Relaxed structures from a DFT study of C substituting for Si at the (103)[010] symmetric tilt grain boundary in C11b WSi2

They can include metastable forms and reference structures, such as a clean host or a free molecule. Learned potentials proposed many of the starting structures, and made any amorphous part.

A periodic cell (CSi139W70), relaxed in r2SCAN with the first 15 atoms held:
210
Lattice="8.029 -6.1993 0 8.029 6.1993 0 0 0 28.3494" pbc="T T T"
Si 8.029 -5.702 0
W 6.423 -3.681 0
W 9.635 -3.681 0
Si 4.817 -1.635 0
Si 8.029 -1.635 0
Si 11.241 -1.635 0
Si 3.212 0.497 0
Si 6.423 0.497 0
Si 9.635 0.497 0
Si 12.846 0.497 0
W 4.817 2.518 0
W 8.029 2.518 0
W 11.241 2.518 0
Si 6.423 4.564 0
Si 9.635 4.564 0
Si 8.029 -4.11 2.027
Si 3.212 -2.028 2.025
Si 6.423 -2.028 2.025
Si 9.635 -2.028 2.025
Si 12.847 -2.028 2.025
W 1.605 0.027 2.042
W 4.817 0.028 2.041
W 8.028 0.028 2.041
W 11.24 0.028 2.041
W 14.452 0.028 2.041
Si 3.212 2.09 2.027
Si 6.424 2.09 2.027
Si 9.635 2.089 2.027
Si 12.846 2.089 2.027
Si 8.029 4.171 2.025
Si 3.211 -0.403 4.047
Si 6.423 -0.402 4.047
Si 9.635 -0.402 4.047
Si 12.847 -0.402 4.047
Si 8.029 5.796 4.047
Si 6.423 -4.518 4.061
Si 9.635 -4.518 4.061
W 4.817 -2.458 4.051
W 8.029 -2.459 4.051
W 11.241 -2.459 4.051
Si 4.818 1.681 4.061
Si 8.029 1.681 4.062
Si 11.241 1.681 4.062
W 6.424 3.741 4.051
W 9.635 3.74 4.052
W 8.028 -4.955 6.073
Si 6.422 -2.894 6.061
Si 9.635 -2.894 6.061
Si 1.606 -0.817 6.082
Si 4.816 -0.814 6.082
Si 8.027 -0.814 6.081
Si 11.243 -0.814 6.081
Si 14.454 -0.814 6.082
W 3.213 1.244 6.073
W 6.423 1.245 6.075
W 9.635 1.245 6.076
W 12.846 1.245 6.075
Si 4.819 3.306 6.061
Si 8.029 3.306 6.065
Si 11.24 3.306 6.065
Si 4.817 -3.31 8.11
Si 8.025 -3.311 8.101
Si 11.245 -3.311 8.101
W 3.211 -1.25 8.099
W 6.419 -1.247 8.089
W 9.635 -1.25 8.09
W 12.851 -1.247 8.089
Si 1.606 0.801 8.079
Si 4.818 0.811 8.09
Si 8.028 0.813 8.087
Si 11.242 0.813 8.087
Si 14.452 0.811 8.09
Si 6.424 2.89 8.11
Si 9.635 2.889 8.113
W 8.03 4.949 8.099
Si 8.022 -5.801 10.129
W 9.635 -3.764 10.089
W 6.422 -3.74 10.122
Si 4.817 -1.683 10.115
Si 8.012 -1.67 10.091
Si 11.257 -1.67 10.091
Si 3.219 0.398 10.129
Si 6.427 0.398 10.124
Si 9.635 0.394 10.114
Si 12.842 0.398 10.124
W 4.819 2.459 10.122
W 8.031 2.454 10.126
W 11.239 2.454 10.127
Si 6.423 4.516 10.115
Si 9.635 4.517 10.12
Si 9.635 -2.199 11.975
W 4.838 -0.021 12.13
W 8.065 -0.032 12.129
W 11.204 -0.033 12.13
W 14.432 -0.021 12.13
Si 8.014 -4.172 12.162
Si 3.214 -2.082 12.156
Si 6.423 -2.084 12.15
Si 12.846 -2.084 12.15
W 1.606 -0.013 12.151
Si 3.226 2.027 12.162
Si 6.443 2.02 12.162
Si 9.635 2.029 12.181
Si 12.826 2.02 12.162
Si 8.027 4.117 12.156
C 9.634 -1.009 13.41
Si 6.429 -4.532 14.174
Si 9.635 -4.524 14.184
W 4.825 -2.496 14.174
W 8.074 -2.433 14.164
W 11.197 -2.434 14.165
Si 3.216 -0.473 14.186
Si 6.439 -0.454 14.203
Si 12.832 -0.454 14.203
Si 8.039 1.639 14.197
Si 11.231 1.64 14.197
Si 4.812 1.668 14.174
W 6.416 3.704 14.174
W 9.635 3.714 14.18
Si 8.025 5.726 14.186
Si 8.042 -4.115 16.203
Si 3.201 -2.07 16.208
Si 6.432 -2.058 16.207
Si 12.838 -2.058 16.207
Si 9.635 -1.952 16.19
W 1.606 0.011 16.229
W 4.791 0.005 16.207
W 14.479 0.006 16.207
Si 9.635 1.986 16.161
Si 3.198 2.084 16.203
Si 6.415 2.058 16.208
Si 12.854 2.058 16.208
Si 8.04 4.129 16.208
W 7.967 0.012 16.282
W 11.303 0.012 16.282
Si 8.031 -5.766 18.225
W 6.422 -3.716 18.233
W 9.635 -3.7 18.226
Si 4.812 -1.657 18.237
Si 8.026 -1.651 18.245
Si 11.244 -1.651 18.245
Si 3.21 0.433 18.224
Si 6.432 0.421 18.225
Si 9.635 0.413 18.23
Si 12.838 0.421 18.225
W 4.819 2.483 18.233
W 8.036 2.487 18.235
W 11.235 2.487 18.235
Si 6.429 4.543 18.237
Si 9.635 4.537 18.237
Si 4.815 -3.288 20.238
Si 8.03 -3.282 20.244
Si 11.241 -3.282 20.244
Si 6.426 2.911 20.238
Si 9.635 2.911 20.241
W 3.21 -1.223 20.257
W 6.416 -1.226 20.263
W 9.635 -1.227 20.273
W 12.855 -1.226 20.263
Si 1.606 0.838 20.258
Si 4.817 0.835 20.26
Si 8.029 0.832 20.261
Si 11.241 0.832 20.261
Si 14.453 0.835 20.26
W 8.031 4.977 20.257
W 8.029 -4.937 22.278
Si 6.422 -2.876 22.286
Si 9.635 -2.875 22.288
Si 1.606 -0.795 22.265
Si 4.817 -0.796 22.267
Si 8.028 -0.797 22.268
Si 11.242 -0.797 22.268
Si 14.454 -0.796 22.266
W 3.211 1.263 22.278
W 6.423 1.263 22.277
W 9.635 1.264 22.28
W 12.847 1.263 22.277
Si 4.819 3.323 22.286
Si 8.03 3.324 22.285
Si 11.24 3.324 22.285
Si 6.424 -4.506 24.287
Si 9.635 -4.505 24.287
W 4.817 -2.446 24.3
W 8.028 -2.446 24.302
W 11.242 -2.446 24.302
Si 3.211 -0.391 24.301
Si 6.423 -0.391 24.302
Si 9.635 -0.391 24.302
Si 12.847 -0.39 24.302
Si 4.817 1.693 24.287
Si 8.029 1.693 24.287
Si 11.241 1.693 24.287
W 6.424 3.753 24.3
W 9.635 3.754 24.301
Si 8.03 5.809 24.301
Si 8.029 -4.104 26.321
Si 3.212 -2.021 26.323
Si 6.423 -2.021 26.324
Si 9.635 -2.021 26.324
Si 12.847 -2.022 26.324
W 1.605 0.035 26.311
W 4.817 0.035 26.31
W 8.029 0.035 26.311
W 11.24 0.035 26.311
W 14.452 0.035 26.31
Si 3.212 2.096 26.321
Si 6.424 2.095 26.321
Si 9.635 2.096 26.321
Si 12.847 2.096 26.32
Si 8.029 4.178 26.323

A periodic cell (CSi139W70), relaxed in r2SCAN with the first 15 atoms held:
210
Lattice="8.029 -6.1993 0 8.029 6.1993 0 0 0 28.3494" pbc="T T T"
Si 8.029 -5.702 0
W 6.423 -3.681 0
W 9.635 -3.681 0
Si 4.817 -1.635 0
Si 8.029 -1.635 0
Si 11.241 -1.635 0
Si 3.212 0.497 0
Si 6.423 0.497 0
Si 9.635 0.497 0
Si 12.846 0.497 0
W 4.817 2.518 0
W 8.029 2.518 0
W 11.241 2.518 0
Si 6.423 4.564 0
Si 9.635 4.564 0
Si 8.029 -4.112 2.028
Si 3.212 -2.031 2.026
Si 6.424 -2.031 2.026
Si 9.635 -2.031 2.026
Si 12.846 -2.031 2.025
W 1.605 0.025 2.039
W 4.817 0.025 2.041
W 8.028 0.024 2.041
W 11.239 0.025 2.04
W 14.451 0.025 2.04
Si 3.212 2.087 2.028
Si 6.423 2.086 2.027
Si 9.634 2.086 2.027
Si 12.846 2.087 2.028
Si 8.029 4.168 2.026
Si 3.213 -0.407 4.046
Si 6.424 -0.408 4.049
Si 9.634 -0.408 4.049
Si 12.844 -0.407 4.046
W 6.422 3.735 4.049
W 9.636 3.735 4.049
Si 8.029 5.792 4.046
Si 6.422 -4.523 4.061
Si 9.636 -4.523 4.061
W 4.818 -2.463 4.051
W 8.029 -2.463 4.052
W 11.24 -2.463 4.052
Si 4.818 1.677 4.061
Si 8.029 1.674 4.061
Si 11.24 1.677 4.061
W 8.029 -4.961 6.073
Si 6.422 -2.898 6.065
Si 9.635 -2.899 6.065
Si 1.611 -0.822 6.077
Si 4.819 -0.82 6.085
Si 8.029 -0.821 6.088
Si 11.239 -0.82 6.085
Si 14.446 -0.822 6.077
W 3.214 1.24 6.07
W 6.422 1.237 6.077
W 9.635 1.237 6.077
W 12.843 1.24 6.071
Si 4.815 3.3 6.065
Si 8.029 3.292 6.054
Si 11.242 3.3 6.066
Si 4.824 -3.32 8.112
Si 8.029 -3.315 8.104
Si 11.234 -3.32 8.112
W 3.218 -1.254 8.094
W 6.425 -1.26 8.104
W 9.633 -1.26 8.104
W 12.84 -1.254 8.094
Si 1.62 0.811 8.074
Si 4.818 0.804 8.094
Si 8.029 0.806 8.096
Si 11.239 0.804 8.094
Si 14.437 0.811 8.074
Si 6.417 2.88 8.108
Si 9.641 2.88 8.108
W 8.029 4.928 8.062
Si 8.029 -5.902 9.979
W 6.457 -3.765 10.137
W 9.6 -3.766 10.137
Si 4.84 -1.697 10.132
Si 8.028 -1.681 10.135
Si 11.217 -1.697 10.132
Si 3.218 0.39 10.124
Si 6.423 0.399 10.138
Si 9.634 0.399 10.138
Si 12.839 0.39 10.124
W 4.803 2.453 10.123
W 8.029 2.463 10.113
W 11.254 2.453 10.123
Si 6.406 4.506 10.11
Si 9.651 4.506 10.11
C 8.028 -4.706 11.473
Si 3.217 -2.075 12.147
Si 12.84 -2.075 12.146
W 1.567 0.016 12.08
W 4.811 -0.018 12.142
W 8.028 0.011 12.145
W 11.246 -0.018 12.141
W 14.49 0.016 12.079
Si 8.029 4.129 12.138
Si 6.499 -2.136 12.199
Si 9.559 -2.136 12.199
Si 3.191 2.044 12.177
Si 6.421 2.049 12.155
Si 9.636 2.049 12.155
Si 12.866 2.044 12.177
Si 6.549 -4.514 14.11
Si 9.509 -4.514 14.11
W 4.806 -2.475 14.186
W 11.252 -2.474 14.186
Si 6.42 -0.456 14.18
Si 9.638 -0.456 14.18
Si 3.191 -0.446 14.173
Si 12.867 -0.447 14.173
Si 4.808 1.679 14.181
Si 8.029 1.678 14.181
Si 11.25 1.679 14.181
W 6.428 3.733 14.164
W 9.63 3.733 14.164
Si 8.029 5.802 14.18
W 8.029 -2.415 14.259
Si 8.029 -4.131 16.223
Si 3.22 -2.046 16.203
Si 6.421 -2.05 16.219
Si 9.638 -2.05 16.219
Si 12.839 -2.046 16.203
W 1.609 0.014 16.234
W 4.823 0.016 16.223
W 8.03 0.026 16.231
W 11.237 0.016 16.223
W 14.451 0.014 16.234
Si 3.189 2.06 16.182
Si 6.424 2.073 16.203
Si 9.635 2.073 16.203
Si 12.87 2.06 16.182
Si 8.029 4.163 16.198
Si 8.029 -5.761 18.236
W 6.42 -3.708 18.248
W 9.639 -3.708 18.248
Si 4.817 -1.648 18.241
Si 8.029 -1.647 18.244
Si 11.242 -1.648 18.241
Si 3.213 0.436 18.226
Si 6.423 0.439 18.226
Si 9.636 0.439 18.226
Si 12.846 0.436 18.227
W 4.817 2.493 18.231
W 8.03 2.502 18.236
W 11.242 2.493 18.231
Si 6.422 4.556 18.241
Si 9.637 4.556 18.241
Si 4.817 -3.279 20.245
Si 8.029 -3.28 20.247
Si 11.242 -3.279 20.245
Si 6.422 2.921 20.241
Si 9.637 2.921 20.241
W 3.214 -1.219 20.261
W 6.424 -1.217 20.26
W 9.635 -1.217 20.26
W 12.845 -1.219 20.262
Si 1.607 0.84 20.265
Si 4.818 0.841 20.261
Si 8.029 0.843 20.261
Si 11.241 0.841 20.261
Si 14.451 0.84 20.265
W 8.03 4.981 20.261
W 8.029 -4.93 22.281
Si 6.423 -2.87 22.288
Si 9.635 -2.87 22.288
Si 1.606 -0.79 22.268
Si 4.818 -0.79 22.268
Si 8.029 -0.79 22.267
Si 11.241 -0.79 22.268
Si 14.452 -0.79 22.268
W 3.213 1.269 22.279
W 6.423 1.27 22.278
W 9.635 1.27 22.277
W 12.846 1.269 22.279
Si 4.818 3.33 22.287
Si 8.029 3.329 22.286
Si 11.241 3.33 22.287
Si 6.424 -4.502 24.288
Si 9.635 -4.502 24.288
W 4.818 -2.442 24.301
W 8.029 -2.441 24.301
W 11.241 -2.442 24.301
Si 3.212 -0.386 24.303
Si 6.424 -0.386 24.302
Si 9.635 -0.386 24.302
Si 12.846 -0.386 24.303
Si 4.818 1.698 24.288
Si 8.029 1.698 24.288
Si 11.241 1.698 24.288
W 6.423 3.758 24.301
W 9.635 3.758 24.301
Si 8.029 5.813 24.303
Si 8.029 -4.101 26.322
Si 3.212 -2.019 26.324
Si 6.424 -2.018 26.325
Si 9.635 -2.018 26.325
Si 12.847 -2.019 26.324
W 1.606 0.037 26.31
W 4.817 0.037 26.31
W 8.029 0.038 26.31
W 11.241 0.037 26.309
W 14.452 0.037 26.31
Si 3.212 2.098 26.322
Si 6.423 2.098 26.322
Si 9.635 2.098 26.322
Si 12.847 2.099 26.322
Si 8.029 4.181 26.325

A periodic cell (CSi139W70), relaxed in r2SCAN with the first 15 atoms held:
210
Lattice="8.029 -6.1993 0 8.029 6.1993 0 0 0 28.3494" pbc="T T T"
Si 8.029 -5.702 0
W 6.423 -3.681 0
W 9.635 -3.681 0
Si 4.817 -1.635 0
Si 8.029 -1.635 0
Si 11.241 -1.635 0
Si 3.212 0.497 0
Si 6.423 0.497 0
Si 9.635 0.497 0
Si 12.846 0.497 0
W 4.817 2.518 0
W 8.029 2.518 0
W 11.241 2.518 0
Si 6.423 4.564 0
Si 9.635 4.564 0
Si 8.029 -4.113 2.029
Si 3.213 -2.031 2.027
Si 6.424 -2.032 2.027
Si 9.635 -2.033 2.027
Si 12.847 -2.032 2.027
W 1.606 0.025 2.035
W 4.819 0.025 2.035
W 8.03 0.026 2.035
W 11.241 0.026 2.035
W 14.452 0.025 2.035
Si 3.212 2.086 2.029
Si 6.424 2.087 2.029
Si 9.635 2.087 2.029
Si 12.847 2.087 2.029
Si 8.029 4.168 2.027
W 4.818 -2.462 4.047
W 8.028 -2.462 4.043
W 11.242 -2.462 4.043
Si 3.213 -0.408 4.048
Si 6.424 -0.407 4.047
Si 9.635 -0.408 4.047
Si 12.846 -0.407 4.047
W 6.423 3.737 4.047
W 9.635 3.738 4.045
Si 8.028 5.792 4.048
Si 6.423 -4.524 4.061
Si 9.635 -4.523 4.061
Si 4.819 1.676 4.061
Si 8.03 1.677 4.061
Si 11.241 1.677 4.061
W 8.024 -4.961 6.062
Si 6.423 -2.898 6.064
Si 9.635 -2.901 6.062
Si 1.606 -0.818 6.083
Si 4.824 -0.821 6.087
Si 8.03 -0.82 6.081
Si 11.24 -0.82 6.081
Si 14.446 -0.821 6.087
W 3.217 1.239 6.062
W 6.426 1.241 6.068
W 9.635 1.246 6.064
W 12.844 1.241 6.068
Si 4.818 3.302 6.064
Si 8.029 3.302 6.064
Si 11.24 3.302 6.064
Si 4.816 -3.315 8.106
Si 8.023 -3.308 8.099
Si 11.246 -3.308 8.099
W 3.215 -1.256 8.087
W 6.427 -1.253 8.094
W 12.842 -1.253 8.094
W 9.635 -1.245 8.064
Si 1.606 0.808 8.083
Si 4.819 0.807 8.089
Si 8.031 0.801 8.092
Si 11.238 0.801 8.092
Si 14.45 0.807 8.089
Si 6.424 2.884 8.106
Si 9.635 2.885 8.106
W 8.025 4.943 8.087
W 9.635 -3.795 10.037
Si 8.023 -5.797 10.121
W 6.403 -3.745 10.11
Si 4.824 -1.679 10.11
Si 3.217 0.402 10.121
Si 6.44 0.389 10.12
Si 9.634 0.374 10.107
Si 12.829 0.389 10.12
W 4.838 2.455 10.11
W 8.036 2.456 10.117
W 11.233 2.456 10.117
Si 6.416 4.521 10.11
Si 9.634 4.522 10.107
Si 8.119 -1.732 10.171
Si 11.149 -1.733 10.171
Si 8.119 -4.052 12.091
Si 3.208 -2.072 12.136
Si 6.432 -2.069 12.122
Si 12.837 -2.069 12.123
W 1.606 -0.027 12.124
W 4.804 -0.001 12.132
W 8.034 -0.011 12.114
W 11.235 -0.01 12.114
W 14.465 -0.001 12.132
Si 6.424 2.035 12.146
Si 9.634 2.047 12.149
Si 12.844 2.035 12.146
Si 3.12 2.147 12.091
Si 8.031 4.128 12.136
C 9.633 -1.378 12.972
Si 9.634 -4.512 14.133
Si 6.441 -4.519 14.153
W 4.83 -2.481 14.175
W 8.069 -2.43 14.161
W 11.2 -2.431 14.161
Si 3.213 -0.457 14.163
Si 6.407 -0.441 14.177
Si 12.861 -0.441 14.177
Si 4.798 1.681 14.153
Si 8.018 1.674 14.168
Si 11.251 1.674 14.168
W 6.41 3.718 14.175
W 9.634 3.714 14.19
Si 8.027 5.742 14.163
Si 9.635 -0.247 14.428
Si 8.027 -4.13 16.184
Si 6.438 -2.051 16.199
Si 12.83 -2.051 16.198
Si 3.22 -2.047 16.201
Si 9.634 -2.043 16.246
W 1.606 0.017 16.203
W 4.821 0.012 16.228
W 14.448 0.012 16.228
Si 3.212 2.069 16.184
Si 6.417 2.062 16.201
Si 9.634 2.087 16.233
Si 12.851 2.062 16.201
Si 8.02 4.152 16.201
W 8.024 0.026 16.28
W 11.245 0.026 16.28
Si 8.03 -5.761 18.223
W 6.429 -3.702 18.237
W 9.634 -3.705 18.229
Si 4.819 -1.648 18.241
Si 3.21 0.439 18.223
W 4.811 2.497 18.236
W 8.024 2.496 18.245
W 11.245 2.497 18.245
Si 6.42 4.552 18.241
Si 9.634 4.555 18.238
Si 8.023 -1.643 18.262
Si 11.245 -1.643 18.262
Si 6.403 0.445 18.25
Si 9.634 0.435 18.262
Si 12.865 0.445 18.251
Si 4.819 -3.276 20.249
Si 8.03 -3.278 20.249
Si 11.238 -3.278 20.249
Si 6.42 2.923 20.249
Si 9.634 2.923 20.248
W 3.21 -1.216 20.259
W 6.418 -1.217 20.269
W 9.634 -1.216 20.273
W 12.851 -1.217 20.269
Si 1.605 0.842 20.263
Si 4.811 0.844 20.269
Si 8.026 0.843 20.274
Si 11.242 0.843 20.274
Si 14.457 0.844 20.269
W 8.03 4.983 20.259
W 8.029 -4.929 22.281
Si 6.423 -2.868 22.293
Si 9.634 -2.869 22.294
Si 1.605 -0.789 22.269
Si 4.814 -0.788 22.273
Si 8.026 -0.788 22.276
Si 11.242 -0.788 22.276
Si 14.454 -0.788 22.273
W 3.21 1.271 22.281
W 6.42 1.271 22.282
W 9.634 1.271 22.281
W 12.848 1.271 22.282
Si 4.816 3.331 22.293
Si 8.028 3.331 22.29
Si 11.24 3.331 22.29
Si 6.424 -4.5 24.292
Si 9.634 -4.5 24.293
W 4.816 -2.441 24.303
W 8.028 -2.44 24.304
W 11.24 -2.44 24.304
Si 3.21 -0.385 24.305
Si 6.422 -0.385 24.307
Si 9.634 -0.385 24.307
Si 12.847 -0.385 24.306
Si 4.816 1.699 24.292
Si 8.028 1.7 24.292
Si 11.241 1.7 24.292
W 6.423 3.759 24.303
W 9.634 3.759 24.302
Si 8.029 5.814 24.305
Si 8.029 -4.099 26.325
Si 3.211 -2.018 26.327
Si 6.422 -2.018 26.328
Si 9.634 -2.018 26.328
Si 12.846 -2.018 26.328
W 1.604 0.038 26.31
W 4.815 0.038 26.311
W 8.027 0.038 26.311
W 11.239 0.039 26.31
W 14.451 0.038 26.311
Si 3.211 2.1 26.325
Si 6.423 2.1 26.325
Si 9.634 2.1 26.325
Si 12.846 2.1 26.325
Si 8.029 4.182 26.327

A periodic cell (CSi139W70), relaxed in r2SCAN with the first 15 atoms held:
210
Lattice="8.029 -6.1993 0 8.029 6.1993 0 0 0 28.3494" pbc="T T T"
Si 8.029 -5.702 0
W 6.423 -3.681 0
W 9.635 -3.681 0
Si 4.817 -1.635 0
Si 8.029 -1.635 0
Si 11.241 -1.635 0
Si 3.212 0.497 0
Si 6.423 0.497 0
Si 9.635 0.497 0
Si 12.846 0.497 0
W 4.817 2.518 0
W 8.029 2.518 0
W 11.241 2.518 0
Si 6.423 4.564 0
Si 9.635 4.564 0
Si 8.065 -4.104 2.025
Si 3.25 -2.022 2.022
Si 6.461 -2.022 2.022
Si 9.674 -2.022 2.022
Si 12.885 -2.022 2.023
W 1.672 0.034 2.037
W 4.884 0.034 2.037
W 8.095 0.034 2.037
W 11.307 0.033 2.038
W 14.518 0.034 2.038
Si 3.247 2.096 2.025
Si 6.46 2.096 2.025
Si 9.671 2.096 2.025
Si 12.882 2.095 2.025
Si 8.068 4.177 2.022
W 4.856 -2.447 4.045
W 8.069 -2.447 4.044
W 11.28 -2.447 4.046
Si 3.251 -0.391 4.041
Si 6.463 -0.391 4.041
Si 9.675 -0.391 4.043
Si 12.886 -0.391 4.044
W 6.463 3.753 4.045
W 9.675 3.753 4.045
Si 8.068 5.808 4.042
Si 6.463 -4.507 4.057
Si 9.675 -4.505 4.056
Si 4.859 1.694 4.056
Si 8.072 1.693 4.057
Si 11.282 1.693 4.059
W 8.068 -4.938 6.064
Si 6.462 -2.877 6.053
Si 9.675 -2.876 6.056
Si 1.647 -0.797 6.075
Si 4.861 -0.797 6.072
Si 8.072 -0.796 6.073
Si 11.283 -0.796 6.08
Si 14.494 -0.796 6.077
W 3.253 1.264 6.065
W 6.466 1.263 6.063
W 9.678 1.261 6.067
W 12.889 1.26 6.07
Si 4.86 3.325 6.057
Si 8.073 3.323 6.056
Si 11.283 3.321 6.058
Si 4.862 -3.293 8.104
Si 8.052 -3.281 8.088
Si 11.281 -3.284 8.09
W 3.257 -1.225 8.08
W 6.467 -1.229 8.075
W 9.675 -1.227 8.085
W 12.891 -1.226 8.091
Si 1.64 0.832 8.072
Si 4.865 0.835 8.067
Si 8.073 0.832 8.08
Si 11.283 0.833 8.087
Si 14.496 0.83 8.088
Si 6.479 2.919 8.089
Si 9.678 2.911 8.102
W 8.068 4.973 8.081
Si 8.07 -5.783 10.13
W 6.471 -3.728 10.126
W 9.665 -3.711 10.085
Si 4.871 -1.666 10.09
Si 8.067 -1.66 10.108
Si 11.274 -1.634 10.097
Si 3.261 0.424 10.071
Si 6.467 0.422 10.1
Si 9.671 0.43 10.121
Si 12.894 0.431 10.132
W 4.862 2.493 10.096
W 8.066 2.477 10.103
W 11.283 2.492 10.113
Si 6.472 4.543 10.114
Si 9.675 4.541 10.101
Si 3.191 2.288 11.946
W 1.695 -0.037 12.046
Si 6.439 -2.057 12.141
W 4.888 -0.008 12.052
W 8.086 0.007 12.11
W 11.297 0.016 12.121
Si 6.468 2.05 12.14
Si 9.663 2.053 12.146
Si 8.09 4.149 12.15
Si 8.101 -4.161 12.21
Si 3.251 -2.074 12.173
Si 9.617 -2.063 12.198
Si 12.909 -2.047 12.151
W 14.526 -0.006 12.162
Si 12.887 2.056 12.162
C 3.304 1.023 13.239
Si 6.446 -4.506 14.189
W 4.78 -2.472 14.188
W 11.257 -2.464 14.175
W 7.972 -2.418 14.168
Si 6.408 -0.47 14.169
Si 9.637 -0.473 14.183
Si 12.812 -0.507 14.182
Si 8.017 1.641 14.176
Si 11.234 1.659 14.182
W 6.421 3.673 14.171
W 9.64 3.699 14.182
Si 8.115 5.799 14.192
Si 4.812 1.611 14.293
Si 3.061 -0.402 14.379
Si 8.089 -4.197 16.103
Si 6.391 -2.076 16.215
Si 9.591 -2.12 16.166
Si 12.811 -2.093 16.223
W 7.979 -0.01 16.225
W 11.18 -0.024 16.225
W 14.383 -0.029 16.21
Si 3.072 1.989 16.181
Si 6.402 2.037 16.246
Si 9.597 2.032 16.208
Si 12.821 2.033 16.199
Si 7.984 4.114 16.203
Si 3.188 -2.105 16.25
W 1.531 -0.084 16.313
W 4.778 -0.025 16.286
Si 7.964 -5.787 18.241
W 6.388 -3.745 18.228
W 9.588 -3.74 18.25
Si 7.996 -1.69 18.233
Si 11.189 -1.689 18.235
Si 3.174 0.399 18.25
Si 6.392 0.395 18.247
Si 9.595 0.399 18.23
Si 12.808 0.399 18.224
W 4.773 2.456 18.243
W 7.989 2.457 18.246
W 11.202 2.451 18.246
Si 6.378 4.519 18.244
Si 4.781 -1.684 18.265
Si 9.587 4.517 18.265
Si 4.784 -3.314 20.244
Si 7.985 -3.308 20.247
Si 11.195 -3.31 20.247
Si 6.377 2.889 20.246
W 3.171 -1.252 20.278
W 6.388 -1.249 20.27
W 9.592 -1.246 20.265
W 12.803 -1.248 20.263
Si 1.561 0.808 20.268
Si 4.775 0.811 20.272
Si 7.991 0.811 20.27
Si 11.199 0.808 20.267
Si 14.407 0.813 20.266
Si 9.595 2.89 20.254
W 7.98 4.95 20.27
W 7.985 -4.954 22.285
Si 6.383 -2.894 22.291
Si 9.593 -2.895 22.289
Si 1.562 -0.814 22.274
Si 4.777 -0.816 22.273
Si 7.989 -0.815 22.273
Si 11.198 -0.815 22.27
Si 14.407 -0.815 22.271
W 3.169 1.245 22.286
W 6.382 1.245 22.284
W 9.594 1.245 22.285
W 12.805 1.245 22.283
Si 4.774 3.305 22.289
Si 7.986 3.305 22.291
Si 11.201 3.305 22.292
Si 6.382 -4.519 24.291
Si 9.593 -4.519 24.291
W 4.779 -2.459 24.306
W 7.99 -2.459 24.305
W 11.201 -2.459 24.305
Si 3.172 -0.403 24.306
Si 6.385 -0.403 24.306
Si 9.596 -0.403 24.306
Si 12.807 -0.403 24.305
Si 4.776 1.68 24.29
Si 7.989 1.681 24.291
Si 11.2 1.681 24.291
W 6.383 3.74 24.305
W 9.595 3.74 24.305
Si 7.989 5.796 24.306
Si 7.993 -4.111 26.322
Si 3.174 -2.03 26.325
Si 6.386 -2.03 26.325
Si 9.597 -2.03 26.325
Si 12.808 -2.03 26.325
W 1.539 0.027 26.314
W 4.751 0.027 26.315
W 7.963 0.027 26.314
W 11.175 0.027 26.314
W 14.385 0.027 26.314
Si 3.175 2.088 26.322
Si 6.387 2.088 26.322
Si 9.599 2.088 26.323
Si 12.811 2.088 26.323
Si 7.991 4.17 26.325
